Relaxed surfaces of HS5Cd5Cl (Pm)

Miller indices refer to the conventional cell with roughly a = 4.1 Å, b = 4.1 Å, c = 16.6 Å, beta = 90.2°. A slab's termination, or an adsorbate's site, needn't be the most stable one. Unless it was free, the lattice is the bulk crystal's, which may come from another functional.

A (001) slab (5 Cd, 1 Cl, 1 H and 5 S atoms), relaxed in r2SCAN+rVV10 with the first 4 atoms held:
12
Lattice="4.0951 0 0 0 4.1273 0 0 0 29.309" pbc="T T F"
Cd 3.206 0 12.003
S 1.16 0 13.48
Cd 1.161 2.064 14.904
S 3.208 2.064 16.381
H 2.204 0 7.054
S 0.958 0 7.564
Cd 1.181 2.064 9.047
S 3.219 2.064 10.534
Cd 3.208 0 17.849
S 1.161 0 19.334
Cd 1.161 2.064 20.787
Cl 3.209 2.064 22.222

A (001) slab (10 Cd, 2 Cl, 2 H and 10 S atoms), relaxed in r2SCAN+rVV10 with the first 13 atoms held:
24
Lattice="4.0951 0 0 0 4.1273 0 0 0 46.0351" pbc="T T F"
Cd 1.161 2.064 14.904
S 3.208 2.064 16.381
Cd 3.207 0 17.804
S 1.16 0 19.284
Cd 1.162 2.064 20.698
Cl 3.209 2.064 22.119
H 2.504 0 23.916
S 1.246 0 24.387
Cd 1.421 2.064 25.822
S 3.459 2.064 27.303
Cd 3.447 0 28.729
S 1.401 0 30.207
Cd 1.402 2.064 31.63
H 2.206 0 7.012
S 0.955 0 7.508
Cd 1.182 2.064 8.99
S 3.218 2.064 10.477
Cd 3.204 0 11.944
S 1.158 0 13.431
S 3.45 2.064 33.123
Cd 3.45 0 34.589
S 1.402 0 36.076
Cd 1.402 2.064 37.531
Cl 3.45 2.064 38.965
